Relaxed crystal structures

Cu3Sn2O5 (P4/nmm), relaxed in r2SCAN+rVV10:
{"group": "P4/nmm", "origin": 2, "cell": {"a": 5.127, "c": 9.706}, "sites": [["Cu", "2c", 0.25, 0.25, 0.3099], ["Cu", "4d", 0, 0, 0], ["Sn", "2b", 0.75, 0.25, 0.5], ["Sn", "2c", 0.25, 0.25, 0.7486], ["O", "2c", 0.25, 0.25, 0.0789], ["O", "8j", 0.003, 0.003, 0.6303]]}

Cu3Sn2O5 (Cmc21), relaxed in r2SCAN+rVV10:
{"group": "Cmc2_1", "cell": {"a": 3.18, "b": 29.75, "c": 4.919}, "sites": [["Cu", "4a", 0, 0.0008, 0], ["Cu", "4a", 0, 0.4465, 0.2413], ["Cu", "4a", 0, 0.4565, 0.7523], ["Sn", "4a", 0, 0.133, 0.2479], ["Sn", "4a", 0, 0.2891, 0.2457], ["O", "4a", 0, 0.0754, 0.005], ["O", "4a", 0, 0.1808, 0.5513], ["O", "4a", 0, 0.2414, 0.9392], ["O", "4a", 0, 0.3377, 0.5461], ["O", "4a", 0, 0.3974, 0.9511]]}

Cu3Sn2O5 (P21/c), relaxed in r2SCAN+rVV10:
{"group": "P2_1/c", "cell": {"a": 16.479, "b": 4.893, "c": 5.674, "beta": 89.02}, "sites": [["Sn", "4e", 0.08, -0.0031, 0.8387], ["Sn", "4e", 0.2382, 0.0051, 0.5057], ["O", "4e", 0.0301, 0.6963, 0.6301], ["O", "4e", 0.129, 0.2974, 0.0507], ["O", "4e", 0.1893, 0.7055, 0.2966], ["O", "4e", 0.2932, 0.2655, 0.7464], ["O", "4e", 0.3491, 0.7981, 0.5089], ["Cu", "4e", 0.3991, 0.0073, 0.2339], ["Cu", "4e", 0.3974, 0.4902, 0.278], ["Cu", "4e", 0.4989, 0.2442, 0.5007]]}

Cu3Sn2O5 (C2/m), relaxed in r2SCAN+rVV10:
{"group": "C2/m", "cell": {"a": 22.55, "b": 3.127, "c": 6.716, "beta": 96.96}, "sites": [["Sn", "4i", 0.0718, 0, 0.7759], ["Sn", "4i", 0.5792, 0, 0.2775], ["O", "4i", 0.0714, 0, 0.0781], ["O", "4i", 0.0811, 0, 0.4763], ["O", "4i", 0.6352, 0, 0.804], ["O", "4i", 0.5136, 0, 0.7403], ["O", "4i", 0.6689, 0, 0.2834], ["Cu", "4i", 0.2012, 0, 0.7242], ["Cu", "4i", 0.7076, 0, 0.0304], ["Cu", "4i", 0.2216, 0, 0.3663]]}

Cu3Sn2O5 (P1), relaxed in r2SCAN+rVV10:
{"group": "P1", "cell": {"a": 4.848, "b": 3.199, "c": 61.273, "alpha": 88.88, "beta": 88.07, "gamma": 90.09}, "sites": [["Sn", "1a", 0, 0, 0], ["Sn", "1a", 0.4815, 0.4856, 0.0381], ["Sn", "1a", -0.0338, -0.0288, 0.0763], ["Sn", "1a", 0.4495, 0.4569, 0.1145], ["Sn", "1a", -0.0665, -0.0574, 0.1526], ["Sn", "1a", 0.4172, 0.4283, 0.1908], ["Sn", "1a", -0.099, -0.086, 0.2289], ["Sn", "1a", 0.3848, 0.3997, 0.2671], ["Sn", "1a", -0.1314, -0.1145, 0.3052], ["Sn", "1a", 0.3524, 0.3712, 0.3434], ["Sn", "1a", -0.1638, -0.1431, 0.3815], ["Sn", "1a", 0.32, 0.3427, 0.4197], ["Sn", "1a", -0.1963, -0.1716, 0.4578], ["Sn", "1a", 0.2877, 0.3141, 0.496], ["Sn", "1a", -0.229, -0.2001, 0.5341], ["Sn", "1a", 0.2572, 0.286, 0.5723], ["O", "1a", 0.7678, 0.0103, 0.9719], ["O", "1a", 0.2103, 0.5059, 0.9852], ["O", "1a", 0.7913, 0.4944, 0.0142], ["O", "1a", 0.2934, -0.0091, 0.0233], ["O", "1a", 0.6693, -0.0198, 0.053], ["O", "1a", 0.1634, 0.4771, 0.0612], ["O", "1a", 0.7685, 0.4654, 0.0913], ["O", "1a", 0.2664, -0.0376, 0.0993], ["O", "1a", 0.6333, -0.0486, 0.1296], ["O", "1a", 0.129, 0.4485, 0.1374], ["O", "1a", 0.7374, 0.4367, 0.1678], ["O", "1a", 0.2349, -0.0661, 0.1755], ["O", "1a", 0.6002, -0.0772, 0.2059], ["O", "1a", 0.0963, 0.4199, 0.2136], ["O", "1a", 0.7052, 0.4082, 0.2441], ["O", "1a", 0.2026, -0.0947, 0.2518], ["O", "1a", 0.5677, -0.1058, 0.2822], ["O", "1a", 0.0638, 0.3914, 0.2899], ["O", "1a", 0.6728, 0.3796, 0.3204], ["O", "1a", 0.1702, -0.1232, 0.3281], ["O", "1a", 0.5353, -0.1343, 0.3585], ["O", "1a", 0.0314, 0.3628, 0.3662], ["O", "1a", 0.6404, 0.3511, 0.3967], ["O", "1a", 0.1377, -0.1518, 0.4044], ["O", "1a", 0.503, -0.1629, 0.4348], ["O", "1a", -0.0007, 0.3343, 0.4425], ["O", "1a", 0.6076, 0.3225, 0.4729], ["O", "1a", 0.1045, -0.1804, 0.4807], ["O", "1a", 0.4716, -0.1913, 0.511], ["O", "1a", -0.0312, 0.3056, 0.519], ["O", "1a", 0.5722, 0.2944, 0.549], ["O", "1a", 0.0629, -0.2097, 0.5577], ["O", "1a", 0.4349, -0.216, 0.588], ["O", "1a", -0.038, 0.2677, 0.5986], ["O", "1a", 0.5575, 0.4819, 0.632], ["O", "1a", 0.0576, 0.009, 0.6699], ["O", "1a", 0.5409, 0.4954, 0.7075], ["O", "1a", 0.0268, -0.0148, 0.7449], ["O", "1a", 0.5153, 0.4612, 0.7826], ["O", "1a", 0.0647, 0.1012, 0.8182], ["Cu", "1a", 0.2212, 0.3124, 0.6201], ["Cu", "1a", 0.7496, 0.8009, 0.6083], ["Cu", "1a", 0.3296, 0.7594, 0.6521], ["Cu", "1a", 0.8099, 0.2517, 0.6507], ["Cu", "1a", 0.2962, 0.2535, 0.6888], ["Cu", "1a", 0.7962, 0.7509, 0.6883], ["Cu", "1a", 0.2851, 0.7397, 0.7263], ["Cu", "1a", 0.7849, 0.2398, 0.7261], ["Cu", "1a", 0.2717, 0.2234, 0.7637], ["Cu", "1a", 0.768, 0.7263, 0.7636], ["Cu", "1a", 0.2687, 0.7385, 0.8012], ["Cu", "1a", 0.7838, 0.2505, 0.8005], ["Cu", "1a", 0.3224, 0.0651, 0.8418], ["Cu", "1a", 0.8104, 0.0534, 0.843], ["Cu", "1a", 0.0581, 0.5506, 0.8665], ["Cu", "1a", 0.5547, 0.5513, 0.8658], ["Cu", "1a", 0.2981, 0.0423, 0.8889], ["Cu", "1a", 0.7966, 0.0422, 0.8888], ["Cu", "1a", 0.0377, 0.5333, 0.9124], ["Cu", "1a", 0.5391, 0.5334, 0.9122], ["Cu", "1a", 0.2851, 0.0249, 0.9348], ["Cu", "1a", 0.7737, 0.0247, 0.9351], ["Cu", "1a", 0.0231, 0.5167, 0.9563], ["Cu", "1a", 0.5132, 0.5144, 0.9615]]}

Cu3Sn2O5 (P1), relaxed in r2SCAN+rVV10:
{"group": "P1", "cell": {"a": 5.725, "b": 8.613, "c": 6.166, "alpha": 97.83, "beta": 109.41, "gamma": 68.96}, "sites": [["Cu", "1a", 0.04, 0, 0.98], ["Sn", "1a", 0.5407, 0.181, 0.1738], ["Sn", "1a", 0.9713, 0.3589, 0.2567], ["Sn", "1a", 0.3203, 0.5955, 0.1777], ["Sn", "1a", 0.7195, 0.7905, 0.1786], ["O", "1a", 0.5474, -0.005, 0.3525], ["O", "1a", 0.9216, 0.1515, 0.3577], ["O", "1a", 0.422, 0.3898, 0.3786], ["O", "1a", 0.6651, 0.6352, 0.3708], ["O", "1a", 1.1023, 0.7608, 0.366], ["O", "1a", 0.6928, -0.0221, 0.9753], ["O", "1a", 0.1546, 0.2003, 0.9944], ["O", "1a", 0.5355, 0.3858, 1.0043], ["O", "1a", 0.937, 0.6062, 0.9923], ["O", "1a", 0.3478, 0.7703, 0.9905], ["Cu", "1a", 0.6196, -0.0161, 0.662], ["Cu", "1a", 1.0309, 0.1701, 0.6762], ["Cu", "1a", 0.4924, 0.3895, 0.6935], ["Cu", "1a", 0.7955, 0.6259, 0.6826], ["Cu", "1a", 0.2221, 0.7714, 0.6768]]}

Cu3Sn2O5 (P1), relaxed in r2SCAN+rVV10:
{"group": "P1", "cell": {"a": 4.878, "b": 3.197, "c": 59.026, "alpha": 91.55, "beta": 89.09, "gamma": 89.67}, "sites": [["Sn", "1a", 0, 0, 0], ["Sn", "1a", 0.49, 0.5199, 0.0394], ["Sn", "1a", -0.0168, 0.0397, 0.0789], ["Sn", "1a", 0.4752, 0.5595, 0.1183], ["Sn", "1a", -0.0323, 0.0793, 0.1578], ["Sn", "1a", 0.46, 0.5991, 0.1972], ["Sn", "1a", -0.0476, 0.1189, 0.2366], ["Sn", "1a", 0.4447, 0.6387, 0.2761], ["Sn", "1a", -0.0629, 0.1584, 0.3155], ["Sn", "1a", 0.4294, 0.6782, 0.3549], ["Sn", "1a", -0.0781, 0.198, 0.3943], ["Sn", "1a", 0.4141, 0.7178, 0.4338], ["Sn", "1a", -0.0933, 0.2375, 0.4732], ["Sn", "1a", 0.3984, 0.7573, 0.5126], ["Sn", "1a", -0.1074, 0.277, 0.5519], ["Sn", "1a", 0.38, 0.7973, 0.5907], ["O", "1a", 0.7618, -0.0143, 0.9709], ["O", "1a", 0.2057, 0.4909, 0.9846], ["O", "1a", 0.7953, 0.5083, 0.0148], ["O", "1a", 0.2998, 0.0129, 0.024], ["O", "1a", 0.6798, 0.027, 0.0548], ["O", "1a", 0.1759, 0.5312, 0.0632], ["O", "1a", 0.7902, 0.5483, 0.0945], ["O", "1a", 0.2898, 0.0523, 0.1025], ["O", "1a", 0.661, 0.0668, 0.1341], ["O", "1a", 0.1588, 0.5707, 0.1419], ["O", "1a", 0.7762, 0.5879, 0.1735], ["O", "1a", 0.2752, 0.0918, 0.1813], ["O", "1a", 0.6452, 0.1064, 0.213], ["O", "1a", 0.1433, 0.6103, 0.2208], ["O", "1a", 0.7612, 0.6275, 0.2524], ["O", "1a", 0.26, 0.1314, 0.2602], ["O", "1a", 0.6297, 0.1459, 0.2919], ["O", "1a", 0.128, 0.6498, 0.2996], ["O", "1a", 0.746, 0.667, 0.3313], ["O", "1a", 0.2447, 0.1709, 0.3391], ["O", "1a", 0.6143, 0.1855, 0.3707], ["O", "1a", 0.1127, 0.6894, 0.3785], ["O", "1a", 0.731, 0.7066, 0.4102], ["O", "1a", 0.2297, 0.2105, 0.4179], ["O", "1a", 0.5985, 0.2251, 0.4497], ["O", "1a", 0.0966, 0.7289, 0.4573], ["O", "1a", 0.717, 0.7462, 0.4892], ["O", "1a", 0.2169, 0.2499, 0.4965], ["O", "1a", 0.5799, 0.2648, 0.5288], ["O", "1a", 0.0751, 0.7683, 0.5355], ["O", "1a", 0.7128, 0.7854, 0.5689], ["O", "1a", 0.2167, 0.2889, 0.5737], ["O", "1a", 0.5475, 0.2894, 0.6102], ["O", "1a", 0.0837, 0.7896, 0.6148], ["O", "1a", 0.4868, 0.1247, 0.6552], ["O", "1a", -0.0269, 0.641, 0.656], ["O", "1a", 0.4059, 0.2817, 0.6986], ["O", "1a", -0.0967, 0.7942, 0.6987], ["O", "1a", 0.3048, 0.1301, 0.741], ["O", "1a", -0.1936, 0.5938, 0.7406], ["Cu", "1a", 0.2598, 0.4282, 0.6349], ["Cu", "1a", 0.78, 0.9752, 0.6332], ["Cu", "1a", 0.1934, 0.9572, 0.6771], ["Cu", "1a", 0.6915, 0.4624, 0.6772], ["Cu", "1a", 0.1127, 0.4721, 0.7197], ["Cu", "1a", 0.6122, 0.9611, 0.7206], ["Cu", "1a", 0.0467, 0.3797, 0.7646], ["Cu", "1a", 0.5468, 0.3866, 0.7637], ["Cu", "1a", 0.2931, 0.9007, 0.7891], ["Cu", "1a", 0.7909, 0.8912, 0.789], ["Cu", "1a", 0.0373, 0.4081, 0.8124], ["Cu", "1a", 0.5378, 0.4079, 0.8125], ["Cu", "1a", 0.2827, 0.92, 0.8367], ["Cu", "1a", 0.7831, 0.9208, 0.8368], ["Cu", "1a", 0.0284, 0.4327, 0.8608], ["Cu", "1a", 0.5281, 0.4327, 0.8607], ["Cu", "1a", 0.2733, 0.9451, 0.8847], ["Cu", "1a", 0.774, 0.9448, 0.8847], ["Cu", "1a", 0.0184, 0.4575, 0.9093], ["Cu", "1a", 0.5196, 0.4572, 0.9088], ["Cu", "1a", 0.2705, 0.969, 0.9323], ["Cu", "1a", 0.7584, 0.9699, 0.9325], ["Cu", "1a", 0.0128, 0.4809, 0.9547], ["Cu", "1a", 0.5045, 0.483, 0.9602]]}

Cu3Sn2O5 (P1), relaxed in HSE06+D3:
{"group": "P1", "cell": {"a": 5.699, "b": 8.571, "c": 6.152, "alpha": 97.82, "beta": 109.49, "gamma": 69.07}, "sites": [["Cu", "1a", 0.04, 0, 0.98], ["Sn", "1a", 0.5286, 0.1848, 0.1547], ["Sn", "1a", 0.9573, 0.363, 0.2312], ["Sn", "1a", 0.3106, 0.5991, 0.1595], ["Sn", "1a", 0.7091, 0.7943, 0.1577], ["O", "1a", 0.5371, -0.0016, 0.3314], ["O", "1a", 0.9095, 0.1557, 0.3353], ["O", "1a", 0.4117, 0.3937, 0.3586], ["O", "1a", 0.6522, 0.6417, 0.3508], ["O", "1a", 0.0911, 0.7657, 0.3437], ["O", "1a", 0.6763, -0.0174, 0.9548], ["O", "1a", 0.1431, 0.2066, 0.9746], ["O", "1a", 0.521, 0.3893, -0.0147], ["O", "1a", 0.9288, 0.6102, 0.9739], ["O", "1a", 0.3409, 0.7703, 0.9693], ["Cu", "1a", 0.6021, -0.0107, 0.6411], ["Cu", "1a", 0.024, 0.174, 0.6557], ["Cu", "1a", 0.471, 0.3935, 0.6727], ["Cu", "1a", 0.7929, 0.6248, 0.6625], ["Cu", "1a", 0.2122, 0.7757, 0.6553]]}

Cu3Sn2O5 (Cmc21), relaxed in HSE06+D3:
{"group": "Cmc2_1", "cell": {"a": 3.158, "b": 29.631, "c": 4.907}, "sites": [["Cu", "4a", 0, 0.0016, 0], ["Cu", "4a", 0, 0.4441, 0.2445], ["Cu", "4a", 0, 0.4554, 0.7564], ["Sn", "4a", 0, 0.1333, 0.25], ["Sn", "4a", 0, 0.289, 0.2473], ["O", "4a", 0, 0.0752, 0.0144], ["O", "4a", 0, 0.1814, 0.5506], ["O", "4a", 0, 0.241, 0.9428], ["O", "4a", 0, 0.338, 0.5451], ["O", "4a", 0, 0.3959, 0.9551]]}

Cu3Sn2O5 (P21/c), relaxed in r2SCAN+rVV10:
{"group": "P2_1/c", "cell": {"a": 33.215, "b": 4.957, "c": 5.572, "beta": 94.49}, "sites": [["Cu", "4e", 0.0001, -0.0001, 0.2527], ["Cu", "4e", 0.0489, 0.7475, 0.5234], ["Cu", "4e", 0.0496, 0.2445, 0.023], ["Cu", "4e", 0.0999, 0.007, 0.3185], ["Cu", "4e", 0.1008, 0.0112, 0.7728], ["Cu", "4e", 0.4702, 0.5084, 0.1832], ["Sn", "4e", 0.1801, 0.0042, 0.0908], ["Sn", "4e", 0.2589, 0.5021, 0.2977], ["Sn", "4e", 0.3382, 0.5011, 0.0131], ["Sn", "4e", 0.4179, 0.0043, 0.2213], ["O", "4e", 0.1252, 0.7012, 0.5555], ["O", "4e", 0.1525, 0.2326, 0.3364], ["O", "4e", 0.2043, 0.7008, 0.3086], ["O", "4e", 0.2346, 0.1986, 0.0771], ["O", "4e", 0.2831, 0.6912, 0.0136], ["O", "4e", 0.3143, 0.1883, 0.7999], ["O", "4e", 0.3626, 0.6884, 0.7274], ["O", "4e", 0.3936, 0.1844, 0.5196], ["O", "4e", 0.4438, 0.7021, 0.4559], ["O", "4e", 0.4712, 0.1751, 0.3532]]}
